Relaxed point defects in LiAl2Te2Sb (Cmc21)

Each is one defect in a periodic cell, named by the atoms that it adds and removes. Nearby atoms may have rearranged, and its site needn't be the most stable one. Unless it was free, the lattice is the bulk crystal's, which may come from another functional.

One Te vacancy (Al16Li8Sb8Te15, charge +2), relaxed in r2SCAN+rVV10:
47
Lattice="-8.5711 0 7.1552 -8.5711 0 -7.1552 -6.4283 -11.5469 0" pbc="T T T"
Sb -12.878 -6.398 -4.621
Te -10.781 -2.639 -4.505
Al -10.721 -5.106 -3.672
Al -15.013 -5.169 -3.602
Li -8.557 -1.686 -3.459
Li -12.923 -1.363 -3.484
Al -17.786 -8.559 -3.376
Al -12.201 -8.576 -3.387
Te -17.089 -8.872 -0.956
Te -12.855 -8.887 -0.951
Sb -14.999 -5.119 -0.951
Sb -10.74 -5.097 -0.994
Sb -6.433 -5.119 -0.985
Te -8.583 -8.882 -0.914
Te -8.575 -1.369 -0.802
Te -12.87 -1.323 -0.783
Te -4.318 -1.341 -0.764
Li -6.407 -10.283 -0.269
Al -8.594 -6.391 -0.152
Al -4.274 -6.398 -0.152
Al -17.146 -6.377 -0.07
Al -12.856 -6.392 -0.068
Li -14.974 -10.335 -0.001
Li -10.707 -10.262 0.011
Li -19.233 -10.249 0.001
Al -14.984 -2.666 0.048
Al -10.737 -2.653 0.049
Al -2.174 -2.668 0.039
Al -6.434 -2.688 0.067
Sb -8.583 -6.377 2.534
Sb -17.145 -6.416 2.604
Sb -12.852 -6.431 2.605
Te -19.132 -10.252 2.746
Te -14.975 -10.228 2.74
Te -14.923 -2.672 2.655
Te -6.457 -2.719 2.678
Te -10.708 -2.616 2.658
Te -10.813 -10.265 2.756
Al -14.994 -5.138 3.491
Al -10.734 -5.077 3.472
Al -17.035 -8.863 3.621
Al -12.92 -8.875 3.622
Li -12.839 -1.332 3.687
Li -8.558 -1.322 3.66
Te -12.809 -8.889 6.243
Sb -10.708 -5.105 6.15
Te -8.581 -1.368 6.404

One Te vacancy (Al16Li8Sb8Te15, charge -2), relaxed in r2SCAN+rVV10:
47
Lattice="-8.5711 0 7.1552 -8.5711 0 -7.1552 -6.4283 -11.5469 0" pbc="T T T"
Te -10.87 -2.701 -4.56
Sb -12.985 -6.356 -4.502
Te -14.986 -10.198 -4.4
Li -13.367 -1.8 -3.812
Al -10.754 -5.197 -3.675
Al -14.962 -4.531 -3.684
Li -8.696 -1.332 -3.639
Al -17.12 -8.829 -3.549
Al -12.859 -8.833 -3.545
Sb -15.01 -5.202 -0.973
Sb -10.73 -5.143 -0.975
Te -17.162 -8.884 -0.913
Te -12.846 -8.913 -0.908
Te -8.531 -8.818 -0.879
Te -12.962 -1.43 -0.918
Te -8.712 -1.285 -0.938
Te -4.264 -1.291 -0.858
Sb -6.447 -4.85 -0.837
Al -10.746 -2.651 -0.052
Li -19.307 -10.305 -0.005
Li -15.027 -10.267 0.049
Li -6.408 -10.332 -0.029
Al -17.147 -6.41 -0.04
Al -12.877 -6.427 -0.046
Al -8.515 -6.316 -0.042
Al -4.368 -6.318 -0.035
Al -2.181 -2.651 -0.049
Li -10.655 -10.246 0.051
Al -15.029 -2.778 0.064
Al -6.526 -2.335 0.599
Sb -12.86 -6.404 2.645
Sb -8.426 -6.338 2.647
Te -10.539 -2.677 2.592
Sb -17.109 -6.419 2.65
Te -14.996 -2.625 2.675
Te -14.942 -10.276 2.837
Te -19.253 -10.177 2.785
Te -10.71 -10.249 2.841
Li -7.972 -1.821 3.224
Al -10.654 -5.17 3.476
Al -14.992 -5.082 3.626
Li -12.738 -1.334 3.574
Al -17.088 -8.891 3.653
Al -12.838 -8.869 3.651
Sb -10.732 -5.137 6.18
Te -8.538 -1.453 6.215
Te -12.874 -8.819 6.277

One Te vacancy (Al16Li8Sb8Te15, charge +1, atomic moments summing to 0.3 μB), relaxed in r2SCAN+rVV10:
47
Lattice="-8.5711 0 7.1552 -8.5711 0 -7.1552 -6.4283 -11.5469 0" pbc="T T T"
Sb -12.872 -6.381 -4.626
Te -10.777 -2.649 -4.527
Al -10.709 -5.104 -3.662
Al -15.052 -5.179 -3.628
Li -8.56 -1.695 -3.472
Li -12.917 -1.349 -3.495
Al -12.23 -8.561 -3.385
Te -16.999 -8.883 -0.995
Sb -15.007 -5.123 -0.965
Sb -10.728 -5.082 -0.985
Sb -6.404 -5.131 -0.995
Te -12.838 -8.884 -0.943
Te -8.593 -8.858 -0.92
Te -8.548 -1.378 -0.817
Te -4.292 -1.352 -0.775
Te -12.862 -1.306 -0.785
Li -6.426 -10.282 -0.326
Al -4.243 -6.42 -0.166
Al -17.125 -6.447 -0.056
Al -12.857 -6.379 -0.076
Al -8.576 -6.367 -0.119
Li -14.959 -10.352 0.031
Li -19.139 -10.201 0.005
Al -14.968 -2.672 0.031
Al -2.154 -2.713 0.013
Li -10.697 -10.259 0.058
Al -6.407 -2.7 0.061
Al -10.727 -2.634 0.056
Sb -8.538 -6.487 2.532
Sb -17.133 -6.408 2.618
Sb -12.821 -6.443 2.592
Te -14.921 -2.68 2.641
Te -19.173 -10.243 2.75
Te -6.446 -2.715 2.671
Te -10.718 -2.604 2.661
Te -10.813 -10.299 2.768
Te -15.004 -10.224 2.763
Al -10.641 -5.119 3.415
Al -14.957 -5.15 3.486
Al -17.064 -8.86 3.622
Al -12.872 -8.911 3.592
Li -8.559 -1.317 3.636
Li -12.85 -1.323 3.679
Al -9.84 -8.236 4.069
Sb -10.666 -5.149 6.112
Te -12.785 -8.919 6.241
Te -8.572 -1.383 6.391

One Sb vacancy (Al16Li8Sb7Te16, charge +3), relaxed in r2SCAN+rVV10:
47
Lattice="-8.5711 0 7.1552 -8.5711 0 -7.1552 -6.4283 -11.5469 0" pbc="T T T"
Sb -12.856 -6.434 -4.613
Te -10.67 -2.65 -4.472
Te -14.993 -10.206 -4.348
Al -15.017 -5.127 -3.733
Al -10.7 -5.133 -3.733
Al -12.836 -8.904 -3.576
Li -12.847 -1.329 -3.577
Li -8.522 -1.288 -3.553
Al -6.922 -4.825 -3.482
Al -17.11 -8.918 -3.444
Sb -15.098 -5.076 -1.033
Sb -10.627 -5.076 -1.032
Te -17.148 -8.929 -0.859
Te -12.831 -8.881 -0.934
Te -8.515 -8.934 -0.862
Sb -6.454 -5.093 -0.92
Al -12.86 -6.354 -0.798
Te -12.885 -1.342 -0.837
Te -8.571 -1.341 -0.823
Te -4.32 -1.35 -0.74
Al -4.286 -6.408 -0.154
Al -17.138 -6.462 -0.096
Al -8.577 -6.466 -0.103
Li -14.964 -10.268 -0.041
Li -10.693 -10.263 -0.025
Al -15.039 -2.624 -0.031
Al -10.722 -2.624 -0.028
Li -19.229 -10.323 0.104
Li -6.424 -10.319 0.108
Al -6.458 -2.628 0.105
Al -2.16 -2.624 0.086
Sb -17.126 -6.504 2.571
Sb -8.577 -6.511 2.565
Te -14.903 -2.627 2.598
Te -10.871 -2.641 2.602
Te -14.99 -10.172 2.717
Te -10.67 -10.188 2.729
Te -6.484 -2.635 2.705
Te -19.238 -10.2 2.803
Li -8.675 -1.302 3.577
Al -17.129 -8.91 3.708
Al -10.226 -4.84 3.663
Li -12.888 -1.209 3.742
Al -12.83 -9.507 3.908
Sb -10.695 -5.093 6.229
Te -8.621 -1.335 6.314
Te -12.829 -8.945 6.381

One Sb vacancy (Al16Li8Sb7Te16, charge -3), loosely relaxed in r2SCAN+rVV10:
47
Lattice="-8.5711 0 7.1552 -8.5711 0 -7.1552 -6.4283 -11.5469 0" pbc="T T T"
Sb -12.876 -6.395 -4.511
Te -10.772 -2.631 -4.509
Te -14.814 -10.231 -4.35
Al -10.634 -5.14 -3.735
Al -16.984 -8.851 -3.597
Al -15.168 -5.234 -3.65
Al -12.709 -8.843 -3.496
Li -12.942 -1.342 -3.516
Li -8.673 -1.282 -3.412
Sb -10.628 -5.1 -1.095
Sb -14.935 -5.11 -0.958
Sb -6.39 -5.108 -0.974
Te -17.015 -8.832 -0.938
Te -12.747 -8.804 -0.883
Te -8.488 -8.848 -0.898
Te -12.903 -1.313 -0.775
Te -4.336 -1.347 -0.799
Te -8.655 -1.301 -0.639
Al -17.148 -6.33 -0.077
Li -19.159 -10.18 0.043
Li -6.324 -10.231 0.021
Al -8.524 -6.364 0.005
Al -4.192 -6.336 -0.023
Al -2.189 -2.763 0.022
Al -15.064 -2.648 0.04
Li -10.633 -10.233 0.085
Li -14.89 -10.138 0.129
Al -12.709 -6.292 0.079
Al -10.806 -2.743 0.095
Al -6.47 -2.687 0.071
Sb -16.958 -6.343 2.6
Al -12.352 -6.033 2.635
Te -11.012 -3.245 2.625
Sb -8.857 -6.422 2.659
Te -6.533 -2.703 2.697
Te -15.117 -2.554 2.666
Te -10.569 -10.244 2.849
Te -19.086 -10.145 2.812
Te -14.707 -9.994 2.868
Al -14.657 -5.095 3.436
Li -8.858 -1.48 3.489
Li -12.811 -1.365 3.522
Al -16.936 -8.779 3.634
Al -12.465 -8.459 3.656
Sb -10.702 -5.126 6.034
Te -12.745 -8.83 6.29
Te -8.655 -1.345 6.298

One Sb vacancy (Al16Li8Sb7Te16, charge +1), loosely relaxed in r2SCAN+rVV10:
47
Lattice="-8.5711 0 7.1552 -8.5711 0 -7.1552 -6.4283 -11.5469 0" pbc="T T T"
Te -10.742 -2.598 -4.504
Te -14.998 -10.237 -4.414
Sb -12.842 -6.397 -4.385
Al -15.11 -5.082 -3.691
Al -10.582 -5.065 -3.689
Al -12.851 -8.952 -3.568
Al -17.135 -8.891 -3.552
Li -12.924 -1.116 -3.576
Li -8.471 -1.408 -3.536
Al -12.856 -6.409 -1.013
Sb -15.121 -5.116 -1.015
Sb -10.603 -5.097 -1.008
Te -17.111 -8.956 -0.934
Te -12.831 -8.958 -0.94
Te -8.586 -8.965 -0.927
Sb -6.408 -5.161 -0.929
Te -12.882 -1.399 -0.786
Te -8.623 -1.34 -0.75
Te -4.31 -1.329 -0.809
Li -19.312 -10.252 -0.057
Al -17.16 -6.517 -0.062
Al -8.554 -6.512 -0.091
Li -6.38 -10.241 -0.011
Al -6.451 -2.664 0.016
Al -2.152 -2.642 0.032
Li -10.687 -10.26 0.141
Li -14.993 -10.24 0.113
Al -4.291 -6.379 0.104
Al -14.98 -2.721 0.109
Al -10.748 -2.686 0.096
Sb -17.022 -6.459 2.615
Sb -8.665 -6.455 2.586
Te -6.442 -2.626 2.637
Te -19.27 -10.213 2.7
Te -14.883 -3.001 2.716
Te -10.804 -2.868 2.714
Te -14.857 -9.923 2.815
Te -10.905 -9.857 2.829
Al -17.156 -8.897 3.61
Al -14.643 -5.522 3.565
Al -10.924 -5.357 3.584
Li -12.894 -1.316 3.578
Li -8.588 -1.261 3.625
Al -12.92 -8.195 3.684
Te -12.859 -8.76 6.258
Sb -10.735 -5.145 6.253
Te -8.536 -1.375 6.395

One Sb vacancy (Al16Li8Sb7Te16, charge -1), relaxed in r2SCAN+rVV10:
47
Lattice="-8.5711 0 7.1552 -8.5711 0 -7.1552 -6.4283 -11.5469 0" pbc="T T T"
Sb -12.887 -6.419 -4.499
Te -10.771 -2.669 -4.535
Te -14.778 -10.268 -4.281
Al -15.075 -5.152 -3.667
Al -16.966 -8.939 -3.581
Al -10.743 -5.127 -3.598
Li -12.935 -1.304 -3.569
Li -8.618 -1.391 -3.47
Al -12.75 -8.81 -3.352
Sb -6.355 -5.212 -1.309
Sb -15.14 -5.012 -1.013
Te -17.08 -8.871 -0.944
Te -8.548 -8.892 -0.901
Sb -10.866 -5.195 -0.87
Te -12.886 -1.317 -0.785
Te -4.368 -1.328 -0.836
Te -12.896 -8.661 -0.706
Te -8.669 -1.388 -0.698
Al -8.54 -6.378 -0.184
Al -17.231 -6.4 -0.091
Al -6.458 -2.803 -0.118
Al -4.337 -6.405 -0.017
Al -2.217 -2.684 -0.034
Al -15.106 -2.56 -0.013
Li -19.218 -10.203 0.113
Li -14.946 -10.221 0.108
Li -10.757 -10.183 0.055
Li -6.362 -10.184 0.073
Al -10.811 -2.759 0.119
Al -13.173 -6.159 0.375
Sb -8.57 -6.506 2.539
Te -6.479 -2.729 2.536
Sb -17.122 -6.378 2.592
Te -15.045 -2.718 2.592
Te -10.892 -3.159 2.714
Te -10.603 -10.165 2.804
Te -14.648 -9.801 2.821
Al -14.613 -5.348 2.796
Te -19.167 -10.155 2.896
Al -11.049 -5.847 3.485
Li -12.84 -1.385 3.532
Li -8.673 -1.336 3.462
Al -16.974 -8.809 3.633
Al -12.375 -8.315 3.68
Sb -10.799 -5.158 6.134
Te -12.764 -8.849 6.26
Te -8.694 -1.265 6.277

One Sb vacancy (Al16Li8Sb7Te16, charge -2, atomic moments summing to 0.4 μB), relaxed in r2SCAN+rVV10:
47
Lattice="-8.5711 0 7.1552 -8.5711 0 -7.1552 -6.4283 -11.5469 0" pbc="T T T"
Te -10.768 -2.677 -4.571
Sb -12.89 -6.404 -4.504
Te -14.809 -10.219 -4.301
Al -10.665 -5.144 -3.692
Al -17.001 -8.872 -3.582
Al -15.154 -5.211 -3.637
Li -12.923 -1.356 -3.554
Al -12.718 -8.818 -3.419
Li -8.681 -1.314 -3.448
Sb -6.376 -5.146 -1.086
Sb -10.699 -5.105 -1.013
Te -17.036 -8.85 -0.932
Te -8.502 -8.849 -0.901
Sb -14.988 -5.086 -0.932
Te -12.776 -8.715 -0.781
Te -12.906 -1.307 -0.798
Te -4.358 -1.34 -0.822
Te -8.647 -1.32 -0.673
Al -17.205 -6.351 -0.117
Al -8.527 -6.363 -0.056
Al -2.228 -2.78 -0.065
Al -4.256 -6.401 -0.021
Al -6.467 -2.728 0.007
Al -15.084 -2.609 0.02
Li -19.175 -10.195 0.081
Li -14.889 -10.158 0.113
Li -10.662 -10.216 0.071
Li -6.367 -10.246 0.058
Al -10.804 -2.707 0.09
Al -12.814 -6.21 0.262
Sb -8.821 -6.432 2.624
Sb -16.981 -6.337 2.582
Te -10.962 -3.164 2.644
Te -6.513 -2.724 2.645
Te -15.085 -2.58 2.641
Te -10.568 -10.247 2.831
Te -14.676 -9.934 2.846
Te -19.108 -10.12 2.855
Al -11.897 -5.959 2.947
Al -14.581 -5.14 3.251
Li -8.797 -1.483 3.483
Li -12.819 -1.331 3.52
Al -16.927 -8.774 3.63
Al -12.434 -8.477 3.688
Sb -10.796 -5.191 5.96
Te -12.77 -8.883 6.306
Te -8.687 -1.344 6.274

One Sb vacancy (Al16Li8Sb7Te16, charge -4, atomic moments summing to 0.3 μB), relaxed in r2SCAN+rVV10:
47
Lattice="-8.5711 0 7.1552 -8.5711 0 -7.1552 -6.4283 -11.5469 0" pbc="T T T"
Sb -12.859 -6.367 -4.492
Te -10.721 -2.646 -4.488
Te -14.903 -10.179 -4.347
Al -15.19 -5.26 -3.677
Al -10.606 -5.158 -3.676
Al -17.082 -8.772 -3.598
Al -12.764 -8.825 -3.495
Li -12.906 -1.357 -3.549
Li -8.57 -1.293 -3.538
Sb -14.943 -5.134 -0.971
Sb -10.662 -5.053 -1.017
Sb -6.383 -5.138 -0.979
Te -17.066 -8.82 -0.933
Te -12.784 -8.802 -0.884
Te -8.533 -8.84 -0.896
Te -4.287 -1.364 -0.792
Te -12.895 -1.314 -0.818
Te -8.558 -1.29 -0.786
Li -19.214 -10.19 0.019
Li -6.372 -10.229 0.037
Al -17.171 -6.309 -0.044
Al -8.546 -6.345 0.039
Al -4.174 -6.345 -0.023
Al -2.151 -2.8 0.038
Al -6.439 -2.699 0.048
Li -14.924 -10.17 0.091
Li -10.671 -10.24 0.086
Al -15.018 -2.677 0.051
Al -10.721 -2.625 0.13
Al -12.749 -6.308 0.158
Sb -16.931 -6.351 2.64
Sb -8.967 -6.311 2.694
Al -12.327 -6.249 2.688
Te -10.766 -2.815 2.655
Te -6.479 -2.718 2.673
Te -15.02 -2.648 2.667
Te -10.598 -10.267 2.845
Te -19.17 -10.142 2.794
Te -14.843 -10.147 2.852
Al -14.546 -5.22 3.437
Li -12.793 -1.316 3.527
Li -8.711 -1.337 3.527
Al -17.001 -8.814 3.626
Al -12.662 -8.593 3.6
Sb -10.695 -5.13 5.979
Te -12.81 -8.851 6.28
Te -8.616 -1.356 6.349

One Al vacancy (Al15Li8Sb8Te16, charge -3), loosely relaxed in r2SCAN+rVV10:
47
Lattice="-8.5711 0 7.1552 -8.5711 0 -7.1552 -6.4283 -11.5469 0" pbc="T T T"
Sb -12.851 -6.461 -4.538
Te -10.729 -2.682 -4.486
Te -15.003 -10.211 -4.403
Al -17.129 -8.853 -3.554
Al -10.705 -5.167 -3.55
Al -14.997 -5.166 -3.549
Li -12.862 -1.281 -3.527
Li -8.568 -1.317 -3.543
Al -12.849 -8.918 -3.433
Sb -6.427 -5.121 -0.974
Te -17.138 -8.833 -0.929
Te -12.867 -8.806 -0.924
Te -8.575 -8.828 -0.924
Sb -14.718 -5.239 -0.9
Sb -10.978 -5.227 -0.899
Te -12.869 -1.339 -0.779
Te -8.58 -1.347 -0.778
Te -4.292 -1.345 -0.799
Al -17.016 -6.304 -0.124
Al -8.68 -6.294 -0.125
Li -19.253 -10.232 0.014
Li -14.921 -10.195 -0.011
Li -10.79 -10.181 -0.016
Li -6.45 -10.224 0.013
Al -4.279 -6.396 -0.04
Al -15.011 -2.782 -0.023
Al -10.711 -2.775 -0.016
Al -6.433 -2.68 0.046
Al -2.156 -2.689 0.048
Sb -12.852 -6.45 2.392
Sb -17.127 -6.401 2.594
Sb -8.572 -6.398 2.594
Te -15.013 -2.699 2.631
Te -10.706 -2.707 2.638
Te -6.419 -2.68 2.668
Te -19.251 -10.203 2.759
Te -14.972 -10.182 2.799
Te -10.715 -10.173 2.788
Al -14.894 -5.204 3.491
Al -10.81 -5.211 3.494
Al -17.13 -8.852 3.607
Al -12.85 -8.752 3.633
Li -12.858 -1.327 3.567
Li -8.591 -1.311 3.602
Sb -10.699 -5.128 6.183
Te -12.852 -8.884 6.258
Te -8.593 -1.351 6.365

One Al vacancy (Al15Li8Sb8Te16, charge -2, atomic moments summing to 0.5 μB), loosely relaxed in r2SCAN+rVV10:
47
Lattice="-8.5711 0 7.1552 -8.5711 0 -7.1552 -6.4283 -11.5469 0" pbc="T T T"
Sb -12.883 -6.477 -4.588
Te -10.745 -2.683 -4.474
Te -14.97 -10.223 -4.369
Al -10.754 -5.189 -3.644
Al -14.989 -5.147 -3.583
Al -17.106 -8.866 -3.546
Al -12.82 -8.908 -3.46
Li -12.871 -1.268 -3.53
Li -8.581 -1.33 -3.535
Sb -10.98 -5.204 -0.957
Sb -6.488 -5.15 -0.98
Te -8.578 -8.889 -0.923
Te -17.062 -8.844 -0.92
Te -12.786 -8.643 -0.94
Sb -14.681 -5.169 -0.931
Te -8.643 -1.412 -0.778
Te -4.333 -1.389 -0.8
Te -12.898 -1.295 -0.777
Al -8.707 -6.394 -0.082
Al -4.289 -6.407 -0.086
Al -16.961 -6.336 -0.095
Li -19.224 -10.186 0.024
Li -14.837 -10.196 -0.025
Li -10.821 -10.222 -0.026
Li -6.424 -10.229 0.04
Al -15.031 -2.726 -0.007
Al -10.821 -2.737 0.055
Al -6.473 -2.713 0.056
Al -2.174 -2.698 0.058
Sb -12.841 -6.435 2.407
Sb -17.117 -6.409 2.613
Sb -8.578 -6.407 2.62
Te -15.024 -2.683 2.639
Te -10.723 -2.701 2.678
Te -6.431 -2.666 2.671
Te -19.238 -10.206 2.759
Te -14.946 -10.179 2.773
Te -10.687 -10.171 2.776
Al -14.899 -5.183 3.489
Al -10.805 -5.207 3.524
Al -17.108 -8.872 3.603
Al -12.823 -8.762 3.616
Li -12.877 -1.319 3.58
Li -8.594 -1.294 3.606
Te -12.838 -8.892 6.238
Sb -10.658 -5.146 6.202
Te -8.625 -1.345 6.371

One interstitial Te atom (Al16Li8Sb8Te17, charge -2), loosely relaxed in r2SCAN+rVV10:
49
Lattice="-8.5711 0 7.1552 -8.5711 0 -7.1552 -6.4283 -11.5469 0" pbc="T T T"
Te -15.003 -10.192 -4.453
Sb -12.973 -6.262 -4.482
Te -10.704 -2.721 -4.549
Te -11.183 -9.917 -4.102
Al -10.677 -5.212 -3.659
Al -15.088 -4.93 -3.685
Li -12.862 -1.275 -3.675
Li -8.534 -1.318 -3.709
Al -17.054 -8.869 -3.597
Al -13.203 -8.644 -3.325
Te -8.576 -8.901 -1.052
Te -17.109 -8.863 -1.015
Sb -15.048 -5.07 -0.997
Sb -6.425 -5.135 -0.99
Sb -10.701 -5.015 -0.974
Te -8.521 -1.367 -0.983
Te -12.947 -1.39 -0.934
Te -4.282 -1.346 -0.887
Te -13.077 -8.776 -0.725
Al -8.601 -6.438 -0.161
Li -10.779 -10.165 -0.1
Li -6.369 -10.133 -0.089
Al -17.13 -6.436 -0.091
Al -12.853 -6.291 -0.053
Al -4.272 -6.346 0.008
Al -6.434 -2.653 -0.038
Al -15.063 -2.635 -0.006
Al -2.142 -2.646 -0.016
Al -10.705 -2.498 0.128
Li -19.217 -10.346 0.322
Li -15.067 -10.361 0.364
Te -17.175 -11.384 1.729
Sb -8.499 -6.452 2.531
Sb -17.12 -6.583 2.58
Sb -12.856 -6.422 2.624
Te -14.918 -2.675 2.611
Te -6.56 -2.475 2.583
Te -10.577 -10.143 2.703
Te -10.683 -2.96 2.72
Te -14.496 -10.065 3.092
Al -17.115 -9.21 3.376
Li -12.68 -1.103 3.375
Li -8.832 -1.105 3.432
Al -10.674 -5.357 3.528
Al -15.022 -5.167 3.475
Al -12.506 -8.746 3.82
Sb -10.697 -5.122 6.201
Te -8.616 -1.289 6.285
Te -12.644 -8.809 6.426

One interstitial Te atom (Al16Li8Sb8Te17, charge -1, atomic moments summing to 0.6 μB), loosely relaxed in r2SCAN+rVV10:
49
Lattice="-8.5711 0 7.1552 -8.5711 0 -7.1552 -6.4283 -11.5469 0" pbc="T T T"
Te -15.055 -10.234 -4.487
Sb -12.977 -6.314 -4.531
Te -10.721 -2.733 -4.52
Te -11.174 -9.944 -4.11
Al -10.7 -5.232 -3.699
Al -15.069 -4.96 -3.69
Al -17.075 -8.854 -3.639
Li -12.848 -1.28 -3.582
Li -8.568 -1.334 -3.621
Al -13.255 -8.697 -3.407
Te -17.083 -8.837 -1.054
Te -8.561 -8.903 -1.006
Sb -15.03 -5.052 -1.005
Sb -10.711 -5.101 -1.02
Sb -6.432 -5.121 -1.001
Te -4.286 -1.354 -0.858
Te -8.56 -1.346 -0.883
Te -13.015 -8.802 -0.805
Te -12.887 -1.335 -0.82
Al -8.582 -6.434 -0.156
Li -10.757 -10.198 -0.118
Li -6.356 -10.173 -0.107
Al -17.128 -6.411 -0.12
Al -12.874 -6.324 -0.084
Al -4.282 -6.362 -0.045
Al -6.438 -2.652 -0.001
Al -2.15 -2.663 0.017
Al -15.035 -2.627 0.034
Al -10.705 -2.649 0.055
Li -19.179 -10.214 0.249
Li -15.018 -10.259 0.286
Te -17.107 -11.166 1.84
Sb -8.521 -6.42 2.525
Sb -17.12 -6.55 2.554
Sb -12.864 -6.416 2.586
Te -14.949 -2.672 2.649
Te -6.523 -2.497 2.622
Te -10.565 -10.181 2.665
Te -10.721 -2.885 2.675
Te -14.534 -10.125 3.169
Al -17.144 -9.09 3.472
Al -10.699 -5.298 3.498
Al -15.025 -5.166 3.474
Li -8.773 -1.2 3.541
Li -12.754 -1.138 3.481
Al -12.473 -8.758 3.711
Sb -10.707 -5.118 6.179
Te -12.669 -8.824 6.325
Te -8.611 -1.316 6.331

One interstitial Sb atom (Al16Li8Sb9Te16, charge +1), loosely relaxed in r2SCAN+rVV10:
49
Lattice="-8.5711 0 7.1552 -8.5711 0 -7.1552 -6.4283 -11.5469 0" pbc="T T T"
Sb -12.786 -6.48 -4.534
Te -10.745 -2.662 -4.493
Te -15.372 -10.18 -4.251
Al -13.125 -9.003 -3.604
Al -14.947 -5.145 -3.644
Al -10.645 -5.111 -3.621
Li -12.885 -1.3 -3.625
Li -8.656 -1.292 -3.517
Al -17.387 -8.784 -3.426
Te -8.579 -8.916 -1.082
Te -12.791 -8.895 -1.004
Sb -14.917 -5.097 -0.98
Sb -10.613 -5.142 -0.954
Sb -6.349 -5.106 -0.934
Te -12.77 -1.526 -0.92
Te -8.513 -1.371 -0.804
Te -17.021 -8.91 -0.716
Te -4.241 -1.331 -0.725
Li -19.506 -10.47 -0.487
Al -8.491 -6.483 -0.124
Al -12.783 -6.411 -0.132
Al -4.201 -6.37 -0.056
Li -14.8 -10.342 0.032
Al -17.044 -6.293 -0.027
Li -10.672 -10.231 0.05
Li -6.459 -10.232 0.12
Al -14.948 -2.655 0.07
Al -10.618 -2.699 0.064
Al -6.383 -2.669 0.079
Al -2.077 -2.666 0.058
Sb -18.804 -8.515 1.691
Te -20.229 -10.85 2.286
Sb -12.771 -6.355 2.548
Sb -8.526 -6.416 2.594
Sb -16.902 -6.079 2.637
Te -14.923 -10.199 2.718
Te -6.443 -2.68 2.681
Te -10.676 -2.605 2.667
Te -14.995 -2.503 2.697
Te -10.824 -10.159 2.832
Al -16.831 -8.612 3.496
Al -10.631 -5.081 3.468
Al -12.92 -8.773 3.586
Al -14.748 -4.927 3.567
Li -12.759 -1.336 3.743
Li -8.543 -1.275 3.674
Te -12.974 -8.801 6.174
Sb -10.638 -5.11 6.158
Te -8.514 -1.318 6.4

One interstitial Sb atom (Al16Li8Sb9Te16, charge +3), relaxed in r2SCAN+rVV10:
49
Lattice="-8.5711 0 7.1552 -8.5711 0 -7.1552 -6.4283 -11.5469 0" pbc="T T T"
Sb -12.996 -6.503 -4.661
Te -15.017 -10.06 -4.477
Te -10.852 -2.709 -4.485
Li -8.598 -0.993 -3.759
Al -10.905 -5.306 -3.738
Al -15.039 -5.11 -3.699
Al -12.837 -8.909 -3.575
Al -17.16 -8.824 -3.54
Li -12.941 -1.22 -3.412
Sb -8.558 -3.722 -2.791
Te -12.813 -8.935 -0.971
Sb -10.74 -5.155 -1.002
Sb -6.385 -5.156 -1
Sb -14.987 -5.113 -1.028
Te -8.558 -8.9 -0.935
Te -17.161 -8.85 -0.936
Te -8.584 -1.416 -0.823
Te -12.907 -1.307 -0.713
Te -4.264 -1.312 -0.726
Al -4.199 -6.505 -0.16
Al -17.134 -6.379 -0.156
Al -12.921 -6.497 -0.148
Al -8.561 -6.455 -0.097
Li -19.273 -10.194 0.013
Li -6.418 -10.214 -0.015
Li -15.007 -10.113 -0.009
Al -15.039 -2.679 -0.017
Al -2.121 -2.674 -0.022
Li -10.675 -10.213 0.062
Al -10.827 -2.698 0.092
Al -6.332 -2.698 0.085
Sb -12.683 -6.555 2.503
Sb -17.129 -6.42 2.563
Sb -8.581 -6.393 2.564
Te -14.99 -10.203 2.724
Te -19.248 -10.149 2.715
Te -14.854 -2.727 2.675
Te -10.77 -2.62 2.681
Te -6.43 -2.63 2.673
Te -10.633 -10.249 2.761
Al -14.772 -5.332 3.42
Al -10.682 -5.098 3.461
Al -12.799 -8.985 3.56
Al -17.111 -8.901 3.632
Li -8.599 -1.264 3.628
Li -12.804 -1.133 3.721
Sb -10.714 -5.107 6.132
Te -12.855 -8.933 6.163
Te -8.581 -1.321 6.399

One interstitial Sb atom (Al16Li8Sb9Te16, charge -1), loosely relaxed in r2SCAN+rVV10:
49
Lattice="-8.5711 0 7.1552 -8.5711 0 -7.1552 -6.4283 -11.5469 0" pbc="T T T"
Sb -12.971 -6.312 -4.505
Te -10.695 -2.613 -4.475
Te -15.095 -10.019 -4.387
Al -10.732 -5.115 -3.693
Al -15.028 -4.92 -3.69
Li -12.853 -1.211 -3.7
Al -12.764 -8.921 -3.641
Al -17.14 -8.694 -3.568
Li -8.569 -1.103 -3.613
Te -12.741 -8.918 -0.997
Te -17.092 -8.85 -0.985
Sb -10.652 -5.152 -1.014
Sb -14.987 -5.126 -1.018
Sb -6.367 -5.067 -0.959
Te -12.828 -1.479 -0.978
Te -8.579 -1.313 -0.859
Te -8.35 -8.884 -0.834
Te -4.247 -1.294 -0.731
Al -12.822 -6.434 -0.172
Li -19.244 -10.403 -0.071
Al -17.112 -6.402 -0.079
Al -8.501 -6.387 -0.089
Li -14.933 -10.183 -0.02
Li -10.583 -10.165 0.011
Al -4.238 -6.355 -0.014
Al -14.962 -2.698 0.025
Al -10.686 -2.696 -0.025
Al -6.433 -2.597 0.038
Li -6.165 -10.276 0.114
Al -2.102 -2.644 0.08
Sb -18.96 -8.859 2.263
Te -20.324 -11.32 2.42
Sb -12.809 -6.405 2.529
Sb -17.071 -6.292 2.601
Sb -8.565 -6.266 2.573
Te -15.152 -2.749 2.638
Te -10.743 -2.618 2.596
Te -6.527 -2.442 2.647
Te -14.866 -10.153 2.749
Te -10.645 -10.097 2.747
Al -14.915 -5.155 3.524
Al -10.717 -5.073 3.477
Al -12.771 -8.822 3.6
Li -8.692 -1.184 3.642
Al -16.88 -8.768 3.728
Li -12.909 -1.727 3.803
Te -12.744 -8.8 6.196
Sb -10.684 -5.078 6.182
Te -8.534 -1.332 6.368
